Relaxed surfaces of CoFe4B3 (I4/mcm)

Miller indices refer to the conventional cell with roughly a = 5.2 Å, c = 9.7 Å. A slab's termination, or an adsorbate's site, needn't be the most stable one. Unless it was free, the lattice is the bulk crystal's, which may come from another functional.

A (001) slab (18 B, 6 Co and 24 Fe atoms, net moment 45.3 μB), relaxed in PBEsol with the first 16 atoms held:
48
Lattice="5.1492 0 0 0 5.1492 0 0 0 28.3489" pbc="T T F"
B 0 0 12.147
B 2.575 2.575 12.147
Fe 3.446 0.872 13.168
Fe 0.872 1.703 13.168
Fe 4.277 3.446 13.168
Fe 1.703 4.277 13.168
Co 0 0 14.685
B 1.937 0.638 14.685
B 4.511 1.937 14.685
Co 2.575 2.575 14.685
B 0.638 3.212 14.685
B 3.212 4.511 14.685
Fe 3.446 0.872 16.202
Fe 0.872 1.703 16.202
Fe 4.277 3.446 16.202
Fe 1.703 4.277 16.202
B 0 0 7.53
B 2.575 2.575 7.53
Fe 1.678 0.897 8.097
Fe 4.253 1.678 8.097
Fe 0.897 3.471 8.097
Fe 3.471 4.253 8.097
Co 0 0 9.635
B 3.202 0.627 9.588
B 0.627 1.947 9.588
Co 2.575 2.575 9.635
B 4.522 3.202 9.588
B 1.947 4.522 9.588
Fe 1.71 0.865 11.128
Fe 4.284 1.71 11.128
Fe 0.865 3.44 11.128
Fe 3.44 4.284 11.128
B 0 0 17.223
B 2.575 2.575 17.223
Fe 1.696 0.879 18.255
Fe 4.271 1.696 18.255
Fe 0.879 3.453 18.255
Fe 3.453 4.271 18.255
B 3.207 0.632 19.748
B 0.632 1.942 19.748
B 4.517 3.207 19.748
B 1.942 4.517 19.748
Co 0 0 19.819
Co 2.575 2.575 19.819
Fe 1.708 0.866 21.199
Fe 4.283 1.708 21.199
Fe 0.866 3.441 21.199
Fe 3.441 4.283 21.199

A (001) slab (36 B, 12 Co and 48 Fe atoms, net moment 88.6 μB), relaxed in PBEsol:
96
Lattice="7.2821 0 0 0 7.2821 0 0 0 29.3698" pbc="T T F"
B 0 0 7.552
B 3.641 0 7.552
Fe 5.462 0.56 8.115
Fe 1.821 6.722 8.115
Fe 0.562 1.811 8.161
Fe 3.079 1.811 8.161
Fe 5.462 3.077 8.173
Fe 1.821 4.205 8.173
Fe 4.203 5.471 8.161
Fe 6.72 5.471 8.161
Co 0 0 9.646
Co 3.641 0 9.646
B 1.821 0.922 9.599
B 4.577 1.82 9.601
B 6.347 1.82 9.601
B 1.821 2.705 9.608
Co 0 3.641 9.595
Co 3.641 3.641 9.595
B 5.462 4.578 9.608
B 0.936 5.462 9.601
B 2.706 5.462 9.601
B 5.462 6.36 9.599
Fe 5.462 0.597 11.138
Fe 0.59 1.826 11.121
Fe 3.051 1.826 11.121
Fe 5.462 3.053 11.117
Fe 1.821 4.229 11.117
Fe 4.231 5.456 11.121
Fe 6.692 5.456 11.121
Fe 1.821 6.685 11.138
B 0 0 12.145
B 3.641 0 12.145
B 0 3.641 12.15
B 3.641 3.641 12.15
Fe 1.821 0.59 13.166
Fe 4.228 1.823 13.169
Fe 6.695 1.823 13.169
Fe 1.821 3.056 13.17
Fe 5.462 4.226 13.17
Fe 0.587 5.459 13.169
Fe 3.054 5.459 13.169
Fe 5.462 6.692 13.166
Co 0 0 14.682
Co 3.641 0 14.682
B 5.462 0.918 14.683
B 0.919 1.821 14.685
B 2.722 1.821 14.685
B 5.462 2.723 14.687
Co 0 3.641 14.688
Co 3.641 3.641 14.688
B 1.821 4.559 14.687
B 4.56 5.462 14.685
B 6.364 5.462 14.685
B 1.821 6.364 14.683
Fe 1.821 0.585 16.2
Fe 4.228 1.818 16.201
Fe 6.695 1.818 16.201
Fe 1.821 3.051 16.204
Fe 5.462 4.231 16.204
Fe 0.587 5.465 16.201
Fe 3.054 5.465 16.201
Fe 5.462 6.697 16.2
B 0 0 17.22
B 3.641 0 17.22
B 0 3.641 17.225
B 3.641 3.641 17.225
Fe 0.59 1.815 18.249
Fe 3.051 1.815 18.249
Fe 5.462 3.044 18.232
Fe 1.821 4.238 18.232
Fe 4.231 5.467 18.249
Fe 6.692 5.467 18.249
Fe 5.462 0.588 18.253
Fe 1.821 6.694 18.253
Co 0 3.641 19.724
Co 3.641 3.641 19.724
Co 0 0 19.775
Co 3.641 0 19.775
B 1.821 0.937 19.762
B 4.577 1.821 19.768
B 6.347 1.821 19.768
B 1.821 2.719 19.77
B 5.462 4.563 19.77
B 0.936 5.461 19.768
B 2.706 5.461 19.768
B 5.462 6.346 19.762
Fe 5.462 0.564 21.197
Fe 0.562 1.83 21.209
Fe 3.079 1.83 21.209
Fe 4.203 5.452 21.209
Fe 6.72 5.452 21.209
Fe 1.821 6.718 21.197
Fe 5.462 3.081 21.254
Fe 1.821 4.201 21.254
B 0 3.641 21.818
B 3.641 3.641 21.818

A (102) slab (36 B, 12 Co and 48 Fe atoms, net moment 93.8 μB), relaxed in PBEsol:
96
Lattice="5.1492 0 0 0 14.4619 0 0 0 24.1146" pbc="T T F"
B 0.718 2.25 7.094
B 4.432 9.48 7.094
Fe 0.919 0.126 7.212
Fe 4.23 7.357 7.212
Fe 1.62 4.095 7.459
Fe 3.529 11.326 7.459
Co 2.585 1.873 7.588
Co 2.565 9.104 7.588
B 4.514 1.352 7.675
B 5.138 5.488 7.737
Fe 1.65 6.775 7.736
B 0.635 8.583 7.675
B 0.011 12.719 7.737
Fe 3.499 14.006 7.736
Fe 4.395 3.454 7.958
Fe 0.755 10.685 7.958
B 1.98 0.362 8.903
Fe 3.404 5.405 8.884
B 3.169 7.593 8.903
Fe 1.745 12.636 8.884
Fe 0.833 2.143 9.249
B 2.611 3.444 9.23
Fe 4.316 9.373 9.249
B 2.539 10.675 9.23
Co 5.121 7.059 9.343
Co 0.028 14.29 9.343
Fe 0.937 4.826 9.526
Fe 4.212 12.057 9.526
Fe 3.523 1.552 9.775
B 1.928 6.68 9.813
Fe 1.627 8.783 9.775
B 3.221 13.911 9.813
Fe 4.223 3.635 10.64
Fe 0.926 10.866 10.64
B 4.501 5.745 10.722
B 0.648 12.975 10.722
Fe 1.689 0.393 11.015
Fe 3.461 7.624 11.015
B 0.01 1.763 11.22
Fe 1.759 3.055 11.213
Co 2.584 5.39 11.25
B 5.14 8.993 11.22
Fe 3.39 10.286 11.213
Co 2.565 12.621 11.25
B 0.639 4.838 11.619
Fe 0.832 7.009 11.628
B 4.51 12.069 11.619
Fe 4.318 14.24 11.628
Fe 3.406 1.747 12.486
B 3.213 3.918 12.496
Fe 1.743 8.978 12.486
B 1.936 11.149 12.496
Co 0.009 3.366 12.865
Fe 4.334 5.702 12.901
B 2.584 6.994 12.894
Co 5.14 10.597 12.865
Fe 0.815 12.933 12.901
B 2.565 14.225 12.894
Fe 0.886 1.132 13.099
Fe 4.263 8.363 13.099
B 1.926 3.012 13.393
B 3.223 10.243 13.393
Fe 1.649 5.121 13.475
Fe 3.5 12.352 13.475
B 4.503 2.077 14.302
Fe 0.948 7.204 14.339
B 0.646 9.308 14.302
Fe 4.201 14.435 14.339
Fe 3.511 3.931 14.589
Fe 1.638 11.162 14.589
Co 2.546 1.697 14.772
Co 2.603 8.928 14.772
B 0.036 5.312 14.884
Fe 3.408 6.614 14.866
B 5.113 12.543 14.884
Fe 1.741 13.845 14.866
B 0.595 1.163 15.211
Fe 0.829 3.352 15.231
B 4.555 8.394 15.211
Fe 4.32 10.582 15.231
Fe 1.82 5.302 16.156
Fe 3.329 12.533 16.156
B 3.21 0.173 16.439
Fe 4.225 1.981 16.379
B 2.564 3.268 16.377
B 1.939 7.404 16.439
Fe 0.924 9.212 16.379
B 2.586 10.499 16.377
Co 0.01 6.884 16.527
Co 5.139 14.114 16.527
Fe 4.195 4.661 16.655
Fe 0.955 11.892 16.655
Fe 1.656 1.4 16.902
Fe 3.494 8.631 16.902
B 3.292 6.507 17.02
B 1.857 13.738 17.02

A (112) slab (24 B, 8 Co and 32 Fe atoms, net moment 59 μB), relaxed in PBEsol with the first 22 atoms held:
64
Lattice="6.2473 0 0 0 7.2821 0 0 0 25.3596" pbc="T T F"
B 4.661 1.821 10.879
Fe 0.172 0.588 11.031
Fe 0.172 3.053 11.031
Fe 2.55 1.821 11.219
Co 4.125 0 11.626
Co 4.125 3.641 11.626
Fe 5.701 5.462 12.033
Fe 1.831 4.229 12.221
Fe 1.831 6.695 12.221
B 3.59 5.462 12.372
Fe 5.016 1.821 12.987
B 6.188 0 13.105
B 3.064 0.919 13.105
B 3.064 2.722 13.105
B 6.188 3.641 13.105
Fe 1.113 1.821 13.223
B 2.539 5.462 13.838
Fe 4.297 4.229 13.989
Fe 4.297 6.695 13.989
Fe 0.428 5.462 14.178
Co 2.003 0 14.584
Co 2.003 3.641 14.584
B 1.092 0.971 7.244
B 1.092 2.67 7.244
Fe 2.983 1.821 7.275
B 4.206 0.108 7.437
B 4.206 3.533 7.437
Fe 5.391 1.821 7.478
B 0.69 5.462 7.903
Fe 2.261 4.167 8.048
Fe 2.261 6.757 8.048
Fe 4.406 5.462 8.212
Co 6.117 3.782 8.395
Co 6.117 7.142 8.395
Fe 1.451 1.821 9.144
Fe 3.93 0.595 9.349
Fe 3.93 3.046 9.349
B 5.682 1.821 9.433
Fe 0.858 5.462 9.98
B 5.183 4.564 10.105
B 5.183 6.359 10.105
B 2.05 3.65 10.151
B 2.05 7.274 10.151
Fe 3.235 5.462 10.28
Fe 3.566 1.821 14.98
Fe 5.955 0.589 15.22
Fe 5.955 3.052 15.22
B 1.442 1.821 15.363
Fe 2.865 5.462 15.907
B 4.039 0.011 16.015
B 4.039 3.63 16.015
B 0.917 4.553 16.083
B 0.917 6.37 16.083
Fe 5.231 5.462 16.161
Fe 2.156 0.587 16.904
Fe 2.156 3.054 16.904
B 0.432 1.821 16.966
Fe 4.546 1.821 17.129
Co 6.13 3.662 17.603
Co 6.13 7.261 17.603
Fe 1.462 5.462 17.901
Fe 3.859 4.293 17.977
Fe 3.859 6.63 17.977
B 5.559 5.462 18.3

A (213) slab (36 B, 12 Co and 48 Fe atoms, net moment 90.4 μB), relaxed in PBEsol with the first 35 atoms held:
96
Lattice="6.2473 0 0 2.1221 11.3168 0 0 0 25.0873" pbc="T T F"
Co 2.003 5.482 10.402
B 4.066 1.581 10.878
Fe 4.297 9.719 10.933
B 0.942 2.467 11.118
Fe 5.957 5.893 11.13
B 2.539 10.948 11.109
Fe 2.894 3.368 11.24
Fe 3.579 7.133 11.27
Co 2.003 8.996 11.354
Fe 6.675 10.86 11.437
Fe 5.238 3.307 11.467
Fe 2.175 0.782 11.578
B 0.942 4.208 11.59
B 1.468 7.044 11.598
B 4.066 5.095 11.83
Fe 5.957 8.273 11.774
Co 6.128 1.194 12.306
Fe 2.175 5.431 12.837
B 4.066 8.609 12.782
Fe 3.834 1.605 13.034
B 6.664 6.661 13.013
B 7.19 9.496 13.022
Fe 2.894 10.397 13.144
Fe 1.457 2.845 13.174
Co 6.128 4.708 13.258
Fe 4.553 6.572 13.341
Fe 5.238 10.336 13.371
B 5.593 2.756 13.502
Fe 2.175 7.811 13.482
B 7.19 11.237 13.493
B 1.944 0.807 13.734
Fe 3.834 3.985 13.678
Co 6.128 8.223 14.21
Fe 6.3 1.143 14.741
B 1.944 4.321 14.686
Fe 6.405 6.988 7.305
B 4.746 8.175 7.282
B 5.236 11.044 7.342
B 2.149 10.194 7.353
Fe 1.834 3.088 7.491
Fe 5.715 4.405 7.537
Co 4.112 6.29 7.497
Fe 5.005 0.521 7.561
B 3.065 1.403 7.646
Fe 2.451 8.088 7.639
B 3.571 4.367 7.701
Fe 1.174 0.605 7.802
Fe 6.421 9.395 7.766
B 6.221 2.3 7.963
Fe 1.849 5.517 8.012
Co 4.029 9.738 8.218
Fe 4.292 2.692 8.681
B 6.22 5.857 9.042
B 2.6 3.917 9.186
B 3.091 6.755 9.193
Fe 5.003 7.693 9.323
Fe 8.095 10.186 9.312
Fe 3.543 0.04 9.378
Co 2.135 1.959 9.532
Fe 6.692 3.79 9.535
Fe 7.377 7.593 9.596
B 1.461 0.007 9.698
Fe 4.307 5.072 9.655
B 3.073 8.505 9.657
Fe 5.945 1.297 9.861
B 6.217 9.367 9.942
B 4.541 2.394 14.922
B 5.067 5.196 14.956
Fe 7.011 6.105 15.011
Fe 3.832 8.615 14.981
Co 3.905 0.431 15.112
Fe 7.676 9.925 15.084
Fe 2.472 2.344 15.236
Fe 6.299 3.523 15.302
Fe 3.138 6.012 15.294
B 5.053 6.94 15.427
B 5.553 9.772 15.437
B 1.897 7.836 15.549
Fe 3.822 11.013 15.61
Co 4.121 3.956 16.397
Fe 6.289 8.185 16.601
B 6.109 0.067 16.783
Fe 4.856 1.767 16.829
Fe 1.732 4.315 16.839
Fe 5.699 5.606 16.973
B 4.56 9.357 16.977
B 2.961 0.976 17.061
Fe 1.02 1.868 17.065
Co 4.048 7.401 17.138
Fe 2.399 9.239 17.066
Fe 6.308 10.609 17.162
B 2.905 2.673 17.267
B 6.017 3.512 17.261
B 3.405 5.526 17.335
Fe 1.743 6.711 17.3
Co 3.796 10.978 17.92

A (103) slab (24 B, 8 Co and 32 Fe atoms, net moment 61.9 μB), relaxed in PBEsol with the first 23 atoms held:
64
Lattice="5.1492 0 0 -2.5746 9.2428 0 0 0 25.617" pbc="T T F"
B 1.937 5.044 11.038
Fe -0.872 7.833 11.02
Fe 4.277 1.863 11.312
B 2.575 9.122 11.394
Fe 1.703 7.139 11.476
Fe 1.703 1.169 11.769
B -0.638 3.958 11.751
Co 2.575 3.425 12.101
Fe 3.446 5.682 12.434
B 0.638 2.892 12.452
Fe 0.872 8.955 12.726
B 0 6.971 12.808
Fe 0.872 4.987 12.891
B 3.212 1.807 13.165
Fe -1.703 8.26 13.183
Co 0 1.274 13.516
Fe -0.872 3.53 13.848
B 1.937 0.741 13.866
Fe 1.703 6.803 14.141
B 2.575 4.819 14.223
Fe 1.703 2.836 14.305
Fe -0.872 6.109 14.597
B 1.937 8.898 14.579
Fe -1.641 8.548 7.219
B 0.716 1.323 7.54
Fe 0.899 7.829 7.653
Co 2.593 0.837 7.944
B 4.524 0.305 7.973
Fe 1.664 3.025 8.25
Fe 4.389 2.281 8.623
Fe -0.852 6.178 8.554
B -0.016 4.272 8.75
B -0.619 8.294 8.934
Fe 1.631 5.483 8.966
Co 2.583 7.726 9.242
Fe 0.851 0.751 9.617
B 0.635 7.207 9.622
B 2.615 2.033 9.926
Fe 3.425 4.017 9.885
Fe 3.48 0.051 10.026
B 3.185 6.102 10.312
Fe 0.896 3.305 10.395
Co -0.01 5.558 10.699
Co -0.003 8.383 14.942
Fe 3.476 1.386 15.23
B -1.959 7.852 15.302
Fe 0.885 4.637 15.592
Fe 0.843 0.695 15.721
B 0.036 2.661 15.703
Fe 3.416 3.937 16.004
B 0.62 6.745 16.004
Co 2.574 6.189 16.278
B -0.63 5.644 16.66
Fe 1.638 8.45 16.746
B 2.555 0.422 16.859
Fe 1.815 2.422 17.003
Fe -0.907 7.788 17.108
Fe 4.232 1.674 17.396
Co 0.001 3.859 17.677
B 1.919 4.382 17.729
Fe 0.887 6.136 17.958
B 3.279 3.399 18.099
B 2.558 7.242 18.064
Fe 3.488 5.464 18.33

A (114) slab (30 B, 10 Co and 40 Fe atoms, net moment 76.2 μB), relaxed in PBEsol with the first 28 atoms held:
80
Lattice="7.2821 0 0 3.6411 8.877 0 0 0 24.4189" pbc="T T F"
Fe 7.87 8.251 10.397
Fe 10.336 8.251 10.397
Fe 1.821 2.518 10.695
B 5.462 5.137 10.719
Fe 5.462 7.24 11.102
B 2.722 4.397 11.235
B 8.201 4.397 11.235
Fe 5.462 1.553 11.367
B 5.462 3.657 11.75
Fe 9.103 6.276 11.774
Fe 0.588 0.542 12.072
Fe 3.053 0.542 12.072
Co 3.641 2.903 12.276
Co 7.282 2.903 12.276
B 3.641 7.342 12.276
B 7.282 7.342 12.276
Fe 4.229 5.264 12.479
Fe 6.695 5.264 12.479
B 1.821 2.15 12.801
Fe 9.103 8.408 12.777
Fe 1.821 4.253 13.184
B 4.56 1.41 13.317
B 6.363 1.41 13.317
Fe 5.462 7.444 13.449
B 1.821 0.67 13.833
Fe 5.462 3.289 13.856
Fe 3.053 6.432 14.154
Fe 7.87 6.432 14.154
B 4.6 1.636 7.248
B 6.323 1.636 7.248
Fe 5.462 7.652 7.363
B 1.821 0.909 7.644
Fe 5.462 3.364 7.782
Co 3.63 0.087 8.021
Co 7.293 0.087 8.021
Fe 3.108 6.552 8.024
Fe 7.815 6.552 8.024
Fe 3.088 2.427 8.283
Fe 7.835 2.427 8.283
B 3.695 4.526 8.297
B 7.228 4.526 8.297
B 9.103 8.125 8.511
Fe 5.462 5.536 8.663
Fe 5.462 1.26 9.074
Fe 9.103 4.498 9.13
B 4.563 7.411 9.187
B 6.36 7.411 9.187
B 9.103 6.643 9.638
Fe 1.821 0.409 9.684
Fe 4.227 3.503 10.036
Fe 6.696 3.503 10.036
B 3.637 1.45 10.201
B 7.286 1.45 10.201
Co 3.625 5.859 10.202
Co 7.298 5.859 10.202
B 3.629 4.357 14.37
B 7.294 4.357 14.37
Co 3.622 8.819 14.353
Co 7.301 8.819 14.353
Fe 3.055 2.295 14.512
Fe 7.868 2.295 14.512
Fe 5.462 5.393 14.855
B 9.103 8.005 14.924
Fe 5.462 1.286 15.418
B 4.556 7.251 15.369
B 6.367 7.251 15.369
Fe 1.821 4.433 15.553
Fe 1.821 0.252 15.898
B 9.103 6.492 16.082
Fe 4.239 3.356 16.221
Fe 6.684 3.356 16.221
B 3.586 1.255 16.252
B 7.337 1.255 16.252
Co 3.649 5.675 16.434
Co 7.274 5.675 16.434
Fe 7.816 8.103 16.531
Fe 10.39 8.103 16.531
Fe 1.821 2.431 16.764
B 5.462 4.871 16.939
Fe 5.462 6.975 17.181

A (105) slab (36 B, 12 Co and 48 Fe atoms, net moment 92.5 μB), relaxed in PBEsol with the first 39 atoms held:
96
Lattice="5.1492 0 0 -2.5746 13.8379 0 0 0 26.7132" pbc="T T F"
Fe 1.703 5.093 11.142
B 0.638 0.736 11.229
Fe -1.703 10.632 11.153
B 2.575 7.051 11.468
B 0.638 13.366 11.706
Fe 3.446 3.47 11.782
Fe 1.703 9.01 11.793
Co 2.575 12.773 11.94
Fe 0.872 2.697 12.087
Fe -0.872 8.237 12.097
B -0.638 12.179 12.174
B 0 4.656 12.412
Fe 4.277 1.075 12.727
Fe 0.872 6.615 12.737
B 1.937 10.971 12.65
Co 0 10.377 12.884
Fe 1.703 0.302 13.032
Fe 3.446 5.842 13.042
B 3.212 9.784 13.118
B 2.575 2.261 13.357
B 0.638 8.576 13.595
Fe 1.703 4.22 13.682
Fe 0.872 12.518 13.671
Co 2.575 7.982 13.829
Fe 4.277 3.447 13.987
Fe -1.703 11.745 13.976
B -0.638 7.389 14.063
B 2.575 13.704 14.301
B 1.937 6.181 14.539
Fe 0.872 1.824 14.626
Fe 1.703 10.123 14.616
Co 0 5.587 14.773
Fe 3.446 1.051 14.931
Fe -0.872 9.35 14.921
B 3.212 4.994 15.007
B 0 11.309 15.246
B 0.638 3.785 15.484
Fe 0.872 7.728 15.56
Fe -0.872 13.267 15.571
Fe 3.507 7.378 7.267
Fe 0.891 6.598 7.537
B 3.287 9.287 7.983
Fe -0.872 4.881 8.127
B 1.948 8.205 8.201
Co 0.015 8.735 8.286
Fe 1.667 4.076 8.415
B -0.619 6.811 8.907
Fe 3.45 2.373 9.049
Fe -0.897 10.814 9
B 2.564 0.574 9.072
Co 2.571 6.174 9.086
Fe 1.808 9.994 9.239
Fe 0.878 1.607 9.339
B 0.627 5.595 9.359
B 3.198 4.338 9.806
B 2.555 11.901 9.77
Fe 3.424 8.303 9.909
Fe 1.677 13.76 9.915
Co -0.002 3.738 10.034
Fe 0.901 7.534 10.167
Fe -0.934 13.031 10.164
B 1.944 3.146 10.277
B 0.031 9.484 10.47
B 4.521 1.91 10.765
Fe -0.873 5.884 10.823
Fe 0.849 11.403 10.856
Co 2.579 1.321 11.02
Co 2.577 3.197 15.704
Fe 3.425 6.955 15.86
Fe 1.708 12.473 15.887
B 4.519 2.622 15.96
B 2.61 8.874 16.239
B 1.954 1.382 16.448
Fe -1.684 10.826 16.545
Co -0.001 0.777 16.624
Fe 1.635 5.327 16.556
Fe 4.259 4.604 16.805
Fe 0.859 10.052 16.802
B 3.195 0.186 16.898
B -0.02 6.471 16.95
Fe 0.88 2.902 17.439
B -1.946 12.778 17.369
Fe -0.766 8.38 17.476
B 2.563 3.95 17.644
Co -0.003 12.169 17.596
Fe 3.474 2.168 17.725
Fe 1.68 7.559 17.716
B 1.96 11.572 17.82
Fe 1.679 0.456 18.317
Co 2.59 9.645 18.444
B -0.622 10.173 18.507
B -0.008 1.497 18.569
Fe 1.687 13.531 18.584
B 0.714 9.09 18.731
Fe -1.666 11.783 19.178
Fe 0.93 11.013 19.457
